Relaxed crystal structures

K2LiLuSb2 (P-4m2), relaxed in r2SCAN:
{"group": "P-4m2", "cell": {"a": 4.921, "c": 8.223}, "sites": [["Lu", "1a", 0, 0, 0], ["Li", "1b", 0.5, 0.5, 0], ["Sb", "2g", 0, 0.5, 0.1979], ["K", "2g", 0, 0.5, 0.6429]]}

Cs2LiLuSb2 (P-4m2), relaxed in r2SCAN:
{"group": "P-4m2", "cell": {"a": 5.055, "c": 8.911}, "sites": [["Lu", "1a", 0, 0, 0], ["Li", "1b", 0.5, 0.5, 0], ["Sb", "2g", 0, 0.5, 0.1751], ["Cs", "2g", 0, 0.5, 0.6402]]}

Rb2LiLuSb2 (P-4m2), relaxed in r2SCAN:
{"group": "P-4m2", "cell": {"a": 4.997, "c": 8.502}, "sites": [["Lu", "1a", 0, 0, 0], ["Li", "1b", 0.5, 0.5, 0], ["Sb", "2g", 0, 0.5, 0.1871], ["Rb", "2g", 0, 0.5, 0.6428]]}

Rb2LiLuSb2 (Ibam), relaxed in r2SCAN:
{"group": "Ibam", "cell": {"a": 7.201, "b": 16.647, "c": 7.262}, "sites": [["Lu", "4a", 0, 0, 0.25], ["Li", "4b", 0.5, 0, 0.25], ["Sb", "8j", 0.2421, 0.0936, 0], ["Rb", "8j", 0.2204, 0.3232, 0]]}
